Relaxed surfaces of CsSrMnCrN4 (Pbcm)

Miller indices refer to the conventional cell with roughly a = 11.6 Å, b = 7.8 Å, c = 5.8 Å. A slab's termination, or an adsorbate's site, needn't be the most stable one. Unless it was free, the lattice is the bulk crystal's, which may come from another functional.

A (100) slab (4 Cr, 4 Cs, 4 Mn, 16 N and 4 Sr atoms), relaxed in r2SCAN:
32
Lattice="5.748 0 0 0 7.7397 0 0 0 26.3298" pbc="T T F"
Cs 4.311 4.259 8.172
Cs 1.437 7.351 8.172
N 1.437 4.527 9.371
N 4.311 7.082 9.371
N 0 1.935 9.598
N 2.874 1.935 9.598
Mn 4.311 1.033 9.969
Mn 1.437 2.837 9.969
Cr 1.437 4.946 11.103
Cr 4.311 6.663 11.103
N 0 5.805 11.676
N 2.874 5.805 11.676
N 4.311 0.631 11.778
N 1.437 3.239 11.778
Sr 1.437 0.529 12.123
Sr 4.311 3.341 12.123
Sr 1.437 4.399 14.207
Sr 4.311 7.211 14.207
N 4.311 4.501 14.551
N 1.437 7.109 14.551
N 0 1.935 14.653
N 2.874 1.935 14.653
Cr 1.437 1.076 15.227
Cr 4.311 2.794 15.227
Mn 4.311 4.903 16.36
Mn 1.437 6.706 16.36
N 0 5.805 16.731
N 2.874 5.805 16.731
N 1.437 0.657 16.959
N 4.311 3.213 16.959
Cs 4.311 0.389 18.158
Cs 1.437 3.481 18.158
